Relaxed point defects in Sc2GeO5 (C2/c)

Each is one defect in a periodic cell, named by the atoms that it adds and removes. Nearby atoms may have rearranged, and its site needn't be the most stable one. Unless it was free, the lattice is the bulk crystal's, which may come from another functional.

Cu in place of one Sc atom (CuGe12O60Sc23, charge +4, atomic moments summing to 1.7 μB), loosely relaxed in r2SCAN:
96
Lattice="0 10.491 0 -0.6483 0 10.6351 10.9181 0 0.0017" pbc="T T T"
Ge 1.908 6.899 0.186
O 5.769 1.992 0.446
Ge 7.3 1.117 0.454
O 0.267 7.314 0.534
Sc 3.805 1.487 0.574
Sc 10.721 1.479 0.683
Sc 9.162 6.798 0.678
O 1.805 2.226 0.754
Sc 5.324 6.64 0.804
O 7.222 7.338 0.807
O 8.743 1.896 1.12
O 5.342 4.625 1.226
O 8.985 4.754 1.175
O 0.042 10.007 1.173
O 3.456 9.979 1.185
O 7.057 10.025 1.19
O 3.244 6.918 1.271
O 1.6 4.648 2.346
O 3.758 2.534 2.379
O 9.262 8.063 2.353
O 0.064 2.28 2.603
Cu 1.892 2.385 2.557
Sc 7.212 8.57 2.615
Ge 10.733 9.001 2.641
Sc 8.696 3.372 2.677
Ge 5.161 3.663 2.709
O 5.288 7.705 2.674
Sc 3.391 8.538 2.749
O 6.713 2.834 2.95
O 1.314 8.107 2.985
O 1.78 5.041 3.497
O 8.913 4.849 4.04
O 4.895 4.732 4.093
O 3.555 10.023 4.104
O 7.11 10.014 4.117
O 10.521 9.998 4.103
O 1.914 1.936 4.321
O 7.307 7.194 4.266
O 8.838 2.167 4.412
Sc -0.186 1.473 4.549
Sc 6.878 1.542 4.637
Sc 5.287 6.714 4.594
O 3.339 7.376 4.557
Sc 1.368 6.956 4.707
Ge 3.412 1.119 4.84
O 4.861 2.079 4.798
Ge 8.773 6.427 4.832
O 10.278 7.332 4.84
O -0.05 3.344 5.571
Ge 6.919 9.37 5.783
Sc 8.805 3.759 5.897
O 5.422 8.453 5.853
Sc 3.435 8.946 6.004
O 6.908 3.14 6.081
Sc 4.989 3.809 6.057
O 1.426 8.381 6.146
Sc 10.383 9.078 6.063
O 2.963 3.34 6.439
O 8.391 8.665 6.449
O 3.16 0.486 6.497
O 6.735 0.487 6.51
O -0.192 0.588 6.506
Ge 1.312 3.879 6.48
O 1.304 5.637 6.484
O 5.168 5.767 6.548
O 8.618 5.758 6.495
O 8.969 2.536 7.63
O 3.445 7.687 7.71
Sc 1.419 7.171 7.84
Ge 10.414 1.6 7.908
Sc 6.939 1.941 7.907
Sc 3.208 1.888 7.99
O 5.02 2.734 7.977
O 0.939 2.789 8.014
Ge 4.952 6.763 8.006
Sc 8.473 7.19 8.007
O -0.454 8.05 8.003
O 6.442 7.674 8.303
O 3.076 0.369 9.351
O 6.897 0.486 9.428
O -0.477 0.614 9.366
O 4.721 5.727 9.438
O 8.701 5.747 9.412
O 7.043 3.363 9.549
O 1.316 5.681 9.529
O 1.577 8.388 9.739
O 3.027 3.049 9.763
O 8.487 8.394 9.832
Sc 1.126 3.704 9.907
Sc 5.004 3.769 9.885
Sc -0.596 9.08 9.86
Sc 6.536 8.925 9.978
O 10.038 3.266 10.129
Ge 8.502 4.152 10.122
O 4.503 8.363 10.159
Ge 3.066 9.321 10.184

Cu in place of one Sc atom (CuGe12O60Sc23, charge +3, atomic moments summing to 0.8 μB), loosely relaxed in r2SCAN:
96
Lattice="0 10.491 0 -0.6483 0 10.6351 10.9181 0 0.0017" pbc="T T T"
Ge 1.864 6.755 0.302
Ge 7.292 1.119 0.487
O 5.763 1.997 0.493
O 0.256 7.372 0.52
Sc 3.785 1.467 0.626
Sc 10.727 1.476 0.717
Sc 9.178 6.816 0.676
O 1.794 2.183 0.807
Sc 5.335 6.669 0.799
O 7.238 7.359 0.812
O 8.737 1.892 1.152
O 8.969 4.765 1.196
O 3.317 7.104 1.181
O 0.054 10.012 1.194
O 3.47 9.975 1.219
O 7.062 10.023 1.215
O 5.335 4.651 1.255
O 1.587 5.031 1.297
O 3.748 2.549 2.421
O 9.273 8.067 2.365
O 0.038 2.313 2.641
Cu 1.87 2.489 2.608
O 1.656 4.873 2.625
Sc 7.226 8.566 2.632
Ge -0.161 8.989 2.645
Sc 8.722 3.367 2.7
Ge 5.153 3.671 2.728
O 5.314 7.706 2.698
Sc 3.408 8.538 2.758
O 6.713 2.849 2.98
O 1.33 8.074 2.976
O 4.887 4.717 4.13
O 8.925 4.828 4.07
O 3.513 10.026 4.127
O 7.112 10.016 4.132
O 10.556 9.992 4.109
O 7.322 7.169 4.268
O 1.907 1.967 4.373
O 8.833 2.156 4.445
O 3.347 7.331 4.543
Sc -0.18 1.472 4.572
Sc 5.299 6.697 4.604
Sc 1.394 6.838 4.647
Sc 6.871 1.545 4.661
O 4.853 2.056 4.844
O 10.304 7.295 4.826
Ge 3.387 1.116 4.882
Ge 8.788 6.413 4.85
O -0.06 3.318 5.64
O 5.424 8.449 5.845
Ge 6.925 9.363 5.795
Sc 8.801 3.747 5.928
Sc 3.416 8.913 5.995
O 6.897 3.133 6.113
Sc 4.973 3.792 6.092
O 1.436 8.306 6.103
Sc 10.422 9.046 6.052
O 8.406 8.644 6.426
O 3.147 0.462 6.536
O 6.749 0.475 6.535
O -0.187 0.571 6.536
O 2.961 3.324 6.502
Ge 1.306 3.854 6.546
O 1.31 5.609 6.475
O 8.622 5.751 6.515
O 5.182 5.754 6.568
O 8.963 2.514 7.649
O 3.453 7.667 7.7
Ge 10.424 1.597 7.939
Sc 6.933 1.934 7.938
Sc 1.426 7.151 7.876
O 5.012 2.718 8.019
Ge 4.963 6.763 8.019
Sc 8.494 7.202 8.022
O -0.446 8.048 7.984
Sc 3.191 1.869 8.053
O 0.939 2.784 8.077
O 6.453 7.679 8.304
O 3.062 0.355 9.404
O -0.473 0.608 9.394
O 8.7 5.742 9.425
O 6.896 0.497 9.457
O 1.318 5.699 9.49
O 4.743 5.727 9.453
O 7.036 3.362 9.576
O 1.558 8.356 9.745
O 3.019 3.046 9.821
O 8.498 8.407 9.826
Sc 4.987 3.762 9.924
Sc -0.545 9.065 9.866
Sc 1.12 3.733 10.047
Sc 6.543 8.941 9.986
O 10.019 3.244 10.142
Ge 8.499 4.15 10.148
O 4.52 8.392 10.141
Ge 3.023 9.276 10.218

Cu in place of one Sc atom (CuGe24O120Sc47, charge -1, atomic moments summing to 1 μB), relaxed in r2SCAN:
192
Lattice="10.2698 0 10.6368 0.6483 10.491 -10.6351 -0.6483 10.491 10.6351" pbc="T T T"
O 0.715 9.958 -9.407
O 2.526 12.355 -6.41
Sc 0.49 11.953 -6.041
Ge 3.979 11.6 -5.773
O 0.626 13.692 -4.807
Sc 4.045 8.93 -4.654
O 2.091 8.36 -4.511
O 1.932 5.692 -4.117
O 0.386 11.002 -4.073
O 3.781 10.967 -4.106
O 4.138 7.667 -2.972
Sc 2.091 7.163 -2.71
O 0.164 7.985 -2.654
Ge 0.161 12.025 -2.619
Sc 3.656 12.447 -2.571
O 1.642 12.939 -2.318
O 2.085 16.28 -1.299
O 1.993 5.708 -1.203
O 3.867 10.932 -1.216
O 7.448 10.958 -1.199
O 2.214 8.588 -1.095
O 3.645 13.589 -0.758
Sc 1.732 3.669 -0.658
Sc 7.213 8.913 -0.653
Sc 0.165 8.998 -0.738
Cu 1.692 14.052 -0.692
Sc 5.563 14.252 -0.729
Sc 0.184 19.476 -0.729
O 5.175 8.412 -0.526
Ge 3.682 9.341 -0.479
Ge 1.826 16.746 0.376
Ge 1.8 6.347 0.467
O 0.3 7.254 0.505
Ge 7.247 11.607 0.467
O 5.757 12.521 0.519
O 0.338 17.712 0.498
Sc 5.308 6.695 0.745
Sc 3.693 12.025 0.671
O 1.767 2.098 0.795
O 7.242 7.34 0.8
O 1.77 12.346 1.02
O 3.261 7.086 1.102
O 8.711 12.351 1.1
O 1.63 15.127 1.061
O 3.231 17.554 1.11
O 5.529 4.718 1.223
O 1.602 4.753 1.208
O 0.009 9.929 1.206
O 3.519 9.95 1.197
O 7.073 10.007 1.21
O 5.536 15.222 1.228
O 3.808 2.793 2.348
O 9.28 8.028 2.351
O 3.826 13.28 2.366
Sc 1.76 3.284 2.614
Sc 7.233 8.531 2.605
Sc 1.765 13.748 2.559
Ge 5.293 3.706 2.666
O 5.307 7.71 2.655
Sc 3.373 8.537 2.7
Ge 10.753 8.955 2.68
O 10.754 12.949 2.665
Sc 8.83 13.777 2.715
Ge 5.302 14.199 2.662
O 5.286 18.203 2.661
Sc 3.353 19.011 2.699
O 1.321 8.044 2.957
O 6.789 13.285 2.982
O 1.317 18.537 2.994
O 1.663 4.742 4.108
O 5.064 4.726 4.105
O 3.534 10.024 4.096
O 7.136 9.995 4.115
O 10.526 9.976 4.119
O 1.658 15.245 4.089
O 5.083 15.218 4.107
O 8.993 15.26 4.109
O 3.521 20.498 4.11
O 7.343 7.116 4.228
O 7.333 17.603 4.226
O 1.873 12.379 4.253
O 3.373 7.356 4.515
O 8.829 12.6 4.533
O 3.363 17.843 4.527
Sc 5.3 6.705 4.572
Sc 1.413 6.795 4.645
Sc -0.168 11.959 4.57
Sc 5.294 17.197 4.576
Sc 6.872 12.035 4.666
Sc 1.408 17.274 4.661
O 4.823 2.032 4.814
O 10.29 7.283 4.825
Ge 3.336 11.615 4.846
O 4.838 12.524 4.821
Ge 8.797 16.856 4.846
Ge 8.799 6.361 4.86
Ge 1.469 4.123 5.791
O 5.443 8.441 5.815
Ge 6.939 9.353 5.784
O -0.028 13.689 5.833
Ge 1.475 14.593 5.754
O 5.434 18.929 5.832
Sc 8.852 3.675 5.986
Sc 3.402 8.937 5.964
Sc 8.862 14.175 5.986
O 6.891 3.115 6.126
Sc 4.958 3.764 6.074
O 1.448 8.388 6.076
Sc 10.435 9.021 6.084
O 6.905 13.607 6.118
Sc 4.976 14.258 6.066
O 2.922 3.361 6.415
O 8.392 8.601 6.422
O 2.931 13.858 6.416
O 6.728 0.454 6.535
O 1.274 5.731 6.486
O 5.197 5.746 6.535
O 8.599 5.717 6.527
O 6.743 10.945 6.531
O -0.269 10.993 6.536
O 3.153 10.974 6.519
O 5.205 16.235 6.538
O 8.607 16.214 6.515
O 8.934 2.423 7.677
O 3.505 7.7 7.65
O 8.942 12.926 7.669
Sc 6.876 1.934 7.938
Sc 1.456 7.188 7.922
Sc 6.907 12.422 7.934
O 4.951 2.761 7.987
Ge 4.971 6.763 7.979
Sc 8.503 7.168 8.035
O -0.487 8.017 7.97
Sc 3.048 12.428 8.025
O 4.98 13.248 7.983
Ge 4.982 17.252 7.981
Sc 8.523 17.661 8.031
O 6.46 7.679 8.287
O 0.995 12.906 8.296
O 6.473 18.16 8.289
O 4.757 5.747 9.42
O 8.658 5.686 9.427
O 3.23 10.962 9.428
O 6.8 10.961 9.437
O 10.194 10.965 9.423
O 4.757 16.225 9.416
O 8.685 16.176 9.418
O 1.561 8.651 9.515
O 6.993 3.35 9.551
O 7.043 13.84 9.553
O 8.498 8.345 9.844
O 3.048 13.61 9.844
Sc 4.995 14.25 9.896
O 8.518 18.832 9.85
Sc 6.544 8.92 9.981
O 9.959 3.181 10.133
O 4.505 8.436 10.13
O 10.015 13.633 10.124
Ge 8.457 4.093 10.172
Ge 3.019 9.366 10.161
Ge 8.535 14.575 10.16
Ge 6.615 11.604 11.108
O 5.118 12.52 11.149
Sc 8.527 6.776 11.297
Sc 3.08 12.036 11.296
Sc 8.568 17.256 11.295
Sc 10.103 1.445 11.384
Sc 4.626 6.698 11.379
O 6.572 7.35 11.432
Sc 10.131 11.926 11.397
O 8.065 12.35 11.748
O 8.279 4.738 11.843
O 2.824 9.991 11.837
O 6.408 10.008 11.848
O 8.314 15.224 11.829
O 8.608 8.011 12.995
Sc 6.564 8.531 13.244
Ge 10.09 8.941 13.3
O 10.079 12.975 13.323
Sc 8.178 13.783 13.344
O 6.126 13.281 13.616
O 9.869 9.976 14.73
O 6.471 9.993 14.754
O 8.335 15.26 14.752
O 8.164 12.6 15.175
Sc 6.213 12.035 15.304
O 9.64 7.286 15.436
Ge 6.282 9.352 16.425
Sc 9.785 9.017 16.698
O 7.74 8.6 17.049
Ge 9.772 11.995 18.624
O 9.553 10.974 20.064

Mn in place of one Ge atom (Ge11MnO60Sc24, charge +3, atomic moments summing to 1.8 μB), relaxed in r2SCAN:
96
Lattice="0 10.491 0 -0.6483 0 10.6351 10.9181 0 0.0017" pbc="T T T"
Ge 7.262 1.127 0.472
O 5.772 2.056 0.523
Ge 1.796 6.356 0.482
O 0.3 7.276 0.513
Sc 3.748 1.531 0.663
Sc 10.738 1.455 0.731
Sc 9.171 6.776 0.664
O 1.774 2.099 0.794
Sc 5.3 6.695 0.756
O 7.223 7.37 0.794
O 8.716 1.879 1.107
O 3.253 7.144 1.069
O 5.494 4.718 1.211
O 8.929 4.742 1.193
O 1.629 4.768 1.243
O 0.047 9.973 1.212
O 3.486 9.994 1.202
O 7.053 10.023 1.207
O 3.827 2.745 2.38
O 9.267 8.016 2.372
Sc 1.777 3.221 2.546
Sc 7.219 8.547 2.608
Ge 10.743 8.953 2.642
O -0.148 2.463 2.667
Sc 8.844 3.318 2.705
Ge 5.297 3.71 2.655
O 5.292 7.719 2.662
Sc 3.382 8.547 2.692
O 6.792 2.809 2.982
O 1.321 8.045 2.953
O 5.047 4.729 4.094
O 9.048 4.783 4.122
O 3.525 10.02 4.108
O 7.117 10.004 4.118
O 10.544 9.961 4.096
O 1.684 4.756 4.185
O 7.336 7.126 4.229
O 1.882 1.947 4.282
Sc -0.161 1.406 4.533
O 3.36 7.37 4.531
Sc 6.891 1.542 4.647
O 8.863 2.144 4.559
Sc 5.299 6.707 4.558
Sc 1.406 6.89 4.629
Ge 3.341 1.121 4.83
O 4.826 2.059 4.845
Ge 8.799 6.38 4.844
O 10.3 7.293 4.844
Mn 1.487 4.151 5.742
O 0.067 3.338 5.799
O 5.439 8.449 5.846
Ge 6.941 9.373 5.79
Sc 8.804 3.724 5.992
Sc 3.395 8.948 5.989
O 6.91 3.137 6.109
Sc 5.036 3.798 6.057
O 1.441 8.327 6.134
Sc 10.42 9.035 6.09
O 2.857 3.499 6.377
O 8.393 8.621 6.427
O -0.24 0.542 6.513
O 3.123 0.506 6.506
O 6.736 0.479 6.52
O 1.266 5.608 6.496
O 8.603 5.742 6.515
O 5.183 5.765 6.53
O 8.974 2.459 7.634
O 3.478 7.679 7.673
Sc 6.898 1.932 7.935
O 4.931 2.777 7.93
Ge -0.486 1.511 7.99
Ge 4.967 6.764 7.982
Sc 1.438 7.24 8.005
Sc 8.509 7.175 8.031
O -0.481 8.004 7.982
Sc 3.044 1.871 8.071
O 1.008 2.436 8.262
O 6.448 7.71 8.253
O 3.25 0.44 9.434
O 6.794 0.495 9.435
O 10.19 0.497 9.417
O 1.329 5.729 9.433
O 8.664 5.702 9.422
O 4.762 5.753 9.42
O 7.01 3.361 9.519
O 1.551 8.639 9.524
O 3.04 3.098 9.839
O 8.493 8.352 9.84
Sc 4.969 3.776 9.884
Sc -0.506 9.017 9.906
Sc 1.088 3.682 9.963
Sc 6.553 8.949 9.981
O 9.97 3.186 10.115
O 4.514 8.42 10.102
Ge 8.471 4.105 10.158
Ge 3.022 9.342 10.181

Mn in place of one Ge atom (Ge11MnO60Sc24, charge +1, atomic moments summing to 1.9 μB), relaxed in r2SCAN:
96
Lattice="0 10.491 0 -0.6483 0 10.6351 10.9181 0 0.0017" pbc="T T T"
Ge 7.258 1.124 0.478
O 5.765 2.044 0.526
Ge 1.792 6.357 0.472
O 0.298 7.271 0.508
Sc 3.742 1.53 0.667
Sc 9.173 6.793 0.671
Sc 10.742 1.45 0.751
O 1.771 2.099 0.807
Sc 5.293 6.709 0.756
O 7.221 7.365 0.806
O 8.715 1.865 1.128
O 3.245 7.122 1.092
O 5.498 4.727 1.229
O 8.935 4.749 1.213
O 1.613 4.766 1.23
O 0.067 9.97 1.221
O 3.462 9.988 1.192
O 7.047 10.021 1.212
O 3.817 2.764 2.374
O 9.263 8.047 2.36
Sc 1.777 3.254 2.569
Sc 7.215 8.556 2.615
O -0.147 2.459 2.68
Sc 8.835 3.31 2.72
Ge 5.291 3.715 2.674
O 5.284 7.734 2.666
Sc 3.36 8.551 2.703
Ge 10.749 8.959 2.663
O 6.79 2.823 3.001
O 1.314 8.036 2.968
O 5.042 4.741 4.106
O 1.69 4.766 4.127
O 9.031 4.783 4.127
O 7.137 10.019 4.125
O 10.559 9.986 4.106
O 3.449 10.055 4.098
O 7.332 7.12 4.223
O 1.888 2.03 4.36
O 3.354 7.379 4.529
Sc -0.162 1.451 4.575
O 8.851 2.142 4.563
Sc 5.292 6.723 4.577
Sc 6.881 1.56 4.671
Sc 1.4 6.832 4.657
O 4.834 2.056 4.85
O 10.287 7.301 4.828
Ge 3.338 1.145 4.868
Ge 8.793 6.38 4.852
Mn 1.511 4.085 5.695
O 0.031 3.29 5.834
O 5.421 8.475 5.813
Ge 6.927 9.377 5.793
Sc 8.834 3.723 6.006
Sc 3.39 8.94 5.987
O 6.91 3.146 6.128
Sc 5 3.799 6.077
O 1.433 8.331 6.132
Sc 10.418 9.022 6.086
O 8.384 8.627 6.429
O -0.256 0.525 6.534
O 3.136 0.497 6.531
O 6.74 0.481 6.535
O 2.901 3.48 6.466
O 1.278 5.61 6.455
O 8.594 5.746 6.523
O 5.21 5.768 6.54
O 8.962 2.451 7.658
O 3.47 7.659 7.654
Sc 6.898 1.94 7.943
Sc 1.436 7.171 7.946
Ge 10.424 1.507 8.002
O 4.957 2.771 7.97
Ge 4.969 6.77 7.991
Sc 8.487 7.184 8.037
O -0.487 7.987 7.979
Sc 3.045 1.914 8.06
O 1.002 2.406 8.305
O 6.449 7.696 8.289
O 3.225 0.448 9.431
O 6.803 0.49 9.442
O 10.184 0.489 9.43
O 1.329 5.711 9.434
O 4.75 5.746 9.426
O 8.662 5.705 9.432
O 1.556 8.6 9.513
O 7.014 3.357 9.552
O 8.497 8.362 9.849
O 3.041 3.105 9.855
Sc 4.972 3.774 9.906
Sc -0.49 9.001 9.901
Sc 1.084 3.673 9.973
Sc 6.541 8.937 9.983
O 9.966 3.186 10.138
O 4.505 8.426 10.118
Ge 8.474 4.114 10.176
Ge 3.013 9.341 10.164

Mn in place of one Ge atom (Ge11MnO60Sc24, charge -1, atomic moments summing to 3.8 μB), loosely relaxed in r2SCAN:
96
Lattice="0 10.491 0 -0.6483 0 10.6351 10.9181 0 0.0017" pbc="T T T"
Ge 1.81 6.378 0.408
Ge 7.256 1.119 0.481
O 5.762 2.035 0.536
O 0.306 7.275 0.47
Sc 3.719 1.543 0.666
Sc 10.764 1.458 0.734
Sc 9.196 6.806 0.666
O 1.77 2.107 0.78
Sc 5.294 6.716 0.759
O 7.232 7.36 0.804
O 8.719 1.85 1.123
O 1.617 4.775 1.124
O 3.252 7.119 1.091
O 5.511 4.742 1.244
O 8.952 4.764 1.218
O 0.07 9.974 1.196
O 3.457 9.988 1.192
O 7.045 10.016 1.22
O 9.271 8.071 2.341
O 3.789 2.808 2.355
Sc 1.734 3.365 2.575
Sc 7.222 8.55 2.619
O -0.148 2.461 2.659
Sc 8.832 3.29 2.718
Ge 5.278 3.717 2.682
O 5.288 7.741 2.658
Sc 3.338 8.562 2.709
Ge -0.16 8.99 2.66
O 1.316 8.063 2.948
O 6.773 2.815 2.982
O 1.464 4.856 3.909
O 5.043 4.741 4.118
O 8.956 4.77 4.106
O 7.126 10.007 4.119
O 10.549 10.003 4.103
O 3.384 10.106 4.086
O 7.33 7.123 4.228
O 1.908 2.159 4.419
O 8.805 2.101 4.497
O 3.359 7.389 4.505
Sc -0.175 1.533 4.628
Sc 1.389 6.737 4.622
Sc 5.28 6.721 4.575
Sc 6.866 1.565 4.68
O 4.841 2.055 4.812
O 10.276 7.279 4.806
Ge 3.323 1.19 4.9
Ge 8.785 6.357 4.856
Mn 1.624 3.999 5.609
O 5.412 8.476 5.795
Ge 6.924 9.365 5.786
O -0.121 3.136 5.875
Sc 8.896 3.679 5.991
Sc 3.366 8.945 5.961
Sc 10.431 9.01 6.043
O 6.915 3.093 6.137
Sc 4.988 3.783 6.117
O 1.433 8.369 6.109
O 1.45 5.65 6.408
O 8.381 8.614 6.416
O -0.273 0.476 6.545
O 3.162 0.485 6.54
O 6.729 0.457 6.541
O 8.595 5.733 6.528
O 5.241 5.775 6.541
O 3.07 3.369 6.571
O 3.489 7.684 7.646
O 8.938 2.43 7.713
Sc 1.451 7.107 7.835
Sc 6.924 1.929 7.948
Ge -0.476 1.528 7.959
Sc 3.084 1.961 8.045
Ge 4.973 6.776 7.983
Sc 8.502 7.183 8.02
O 10.432 7.968 7.957
O 5.039 2.745 8.055
O 1.025 2.384 8.318
O 6.453 7.706 8.284
O 3.23 0.452 9.442
O 10.206 0.495 9.405
O 1.355 5.716 9.383
O 8.652 5.712 9.43
O 4.765 5.751 9.423
O 6.806 0.47 9.453
O 1.567 8.571 9.514
O 7.033 3.347 9.594
O 8.504 8.368 9.836
O 3.061 3.122 9.867
Sc 1.102 3.676 9.939
Sc 4.992 3.768 9.916
Sc -0.47 9.01 9.854
Sc 6.547 8.932 9.984
O 9.979 3.203 10.139
O 4.51 8.432 10.127
Ge 8.49 4.121 10.184
Ge 3.009 9.346 10.156

Mn in place of one Ge atom (Ge11MnO60Sc24, charge -3, atomic moments summing to 3.9 μB), relaxed in r2SCAN:
96
Lattice="0 10.491 0 -0.6483 0 10.6351 10.9181 0 0.0017" pbc="T T T"
Ge 7.242 1.124 0.481
O 5.741 2.031 0.505
Ge 1.778 6.402 0.515
O 0.264 7.266 0.459
Sc 10.749 1.429 0.716
Sc 3.692 1.55 0.666
O 1.745 2.137 0.746
Sc 5.29 6.698 0.709
Sc 9.151 6.804 0.692
O 7.184 7.372 0.718
O 8.715 1.894 1.041
O 3.282 7.189 0.972
O 5.501 4.741 1.149
O 0.058 10.021 1.065
O 8.917 4.743 1.193
O 1.642 4.795 1.241
O 3.487 10 1.208
O 7.083 10.014 1.212
O 3.72 2.698 2.366
O 9.093 7.757 2.438
Sc 1.744 3.266 2.61
Sc 7.233 8.488 2.602
O 10.754 2.448 2.658
Sc 8.845 3.265 2.705
Ge 5.295 3.666 2.659
O 5.298 7.652 2.659
Sc 3.359 8.491 2.717
Mn 10.75 8.868 2.658
O 6.868 2.699 2.949
O 1.499 7.778 2.892
O 1.673 4.746 4.12
O 8.947 4.797 4.072
O 3.511 10.018 4.104
O 7.107 10.001 4.107
O 5.094 4.743 4.169
O 1.875 1.897 4.275
O 10.529 10.022 4.253
O 7.308 7.196 4.354
Sc -0.159 1.429 4.598
O 8.845 2.138 4.568
Sc 5.302 6.7 4.613
Sc 1.442 6.809 4.625
O 3.41 7.374 4.6
Sc 6.898 1.551 4.65
Ge 3.348 1.127 4.834
O 4.85 2.034 4.81
Ge 8.814 6.404 4.794
O 10.329 7.264 4.869
Ge 1.478 4.131 5.794
Ge 6.944 9.362 5.777
O -0.032 3.247 5.857
O 5.432 8.481 5.874
Sc 8.854 3.728 5.963
Sc 4.973 3.793 6.047
Sc 3.395 8.949 5.992
Sc 10.448 9.072 6.034
O 6.902 3.143 6.113
O 1.456 8.39 6.119
O 2.941 3.381 6.424
O 3.166 0.507 6.517
O 6.754 0.471 6.532
O 8.605 5.756 6.481
O 8.411 8.681 6.457
O -0.21 0.555 6.585
O 1.321 5.71 6.561
O 5.202 5.763 6.567
O 8.931 2.497 7.658
O 3.473 7.711 7.678
Sc 6.891 1.952 7.917
Sc 1.413 7.2 7.935
Ge 10.431 1.601 7.975
Sc 3.051 1.953 8.032
O 4.971 2.747 7.976
Ge 4.97 6.81 7.978
Sc 8.531 7.199 8.013
O -0.487 7.982 7.977
O 1.012 2.497 8.292
O 6.47 7.707 8.276
O 3.188 0.469 9.417
O 6.777 0.504 9.433
O 10.155 0.553 9.364
O 8.627 5.71 9.391
O 4.736 5.761 9.387
O 7.002 3.38 9.525
O 1.336 5.756 9.466
O 1.533 8.674 9.502
O 3.041 3.142 9.838
O 8.488 8.386 9.835
Sc 4.97 3.791 9.904
Sc -0.505 9.071 9.917
Sc 1.089 3.727 9.987
Sc 6.549 8.946 9.96
O 9.975 3.245 10.094
O 4.511 8.476 10.079
Ge 8.465 4.129 10.154
Ge 3.001 9.361 10.173

Mn in place of one Ge atom (Ge11MnO60Sc24, charge -2, atomic moments summing to 4.7 μB), relaxed in r2SCAN:
96
Lattice="0 10.491 0 -0.6483 0 10.6351 10.9181 0 0.0017" pbc="T T T"
Ge 7.26 1.106 0.46
O 5.764 2.028 0.507
Ge 1.776 6.409 0.517
O 0.266 7.275 0.457
Sc 10.761 1.434 0.734
Sc 3.718 1.546 0.671
Sc 5.285 6.712 0.717
Sc 9.155 6.808 0.681
O 7.177 7.359 0.711
O 1.78 2.142 0.803
O 3.279 7.192 0.981
O 8.708 1.876 1.083
O 0.058 10.029 1.066
O 5.511 4.729 1.212
O 8.907 4.744 1.177
O 3.492 10.007 1.225
O 7.076 10.002 1.191
O 1.643 4.805 1.254
O 3.813 2.801 2.355
O 9.093 7.768 2.421
Sc 1.751 3.298 2.628
Sc 7.241 8.488 2.589
O 10.754 2.508 2.658
Sc 8.839 3.297 2.688
Ge 5.295 3.72 2.659
O 5.297 7.63 2.658
Sc 3.35 8.49 2.728
Mn 10.752 8.872 2.66
O 1.498 7.782 2.905
O 6.777 2.801 2.961
O 1.684 4.746 4.138
O 5.081 4.73 4.104
O 8.946 4.806 4.06
O 3.519 10.004 4.125
O 7.1 10.007 4.09
O 1.883 1.876 4.233
O 7.31 7.198 4.342
O 10.528 10.03 4.252
O 8.81 2.143 4.514
Sc -0.171 1.435 4.583
Sc 6.873 1.546 4.646
Sc 5.306 6.713 4.601
Sc 1.438 6.811 4.637
O 3.415 7.36 4.606
O 4.827 2.03 4.808
Ge 8.815 6.412 4.793
Ge 3.332 1.107 4.856
O 10.327 7.276 4.864
O -0.044 3.24 5.839
Ge 1.465 4.129 5.81
Ge 6.948 9.359 5.759
Sc 8.844 3.731 5.946
O 5.441 8.466 5.858
Sc 3.403 8.931 6.008
Sc 10.452 9.081 6.037
O 6.89 3.132 6.101
Sc 4.959 3.762 6.058
O 1.461 8.386 6.128
O 2.927 3.359 6.422
O 3.157 0.495 6.538
O 6.742 0.475 6.505
O 5.192 5.729 6.547
O 8.601 5.751 6.472
O 8.409 8.686 6.453
O -0.216 0.57 6.579
O 1.305 5.706 6.572
O 8.931 2.506 7.65
O 3.484 7.671 7.681
Sc 6.906 1.944 7.908
Sc 1.409 7.197 7.943
Ge -0.487 1.609 7.975
Sc 3.036 1.945 8.042
O 4.971 2.755 7.976
Ge 4.971 6.762 7.977
Sc 8.535 7.196 8.006
O -0.487 7.986 7.976
O 1.012 2.508 8.3
O 6.46 7.668 8.272
O 3.199 0.475 9.445
O 6.787 0.494 9.413
O 10.161 0.569 9.372
O 4.75 5.729 9.406
O 8.642 5.705 9.38
O 7.016 3.359 9.528
O 1.342 5.749 9.476
O 1.535 8.681 9.503
O 8.483 8.383 9.825
O 3.053 3.131 9.851
Sc 4.984 3.761 9.893
Sc 6.541 8.929 9.944
Sc -0.51 9.08 9.915
Sc 1.098 3.729 10.005
O 9.987 3.238 10.111
Ge 8.478 4.129 10.14
O 4.502 8.465 10.095
Ge 2.996 9.36 10.192
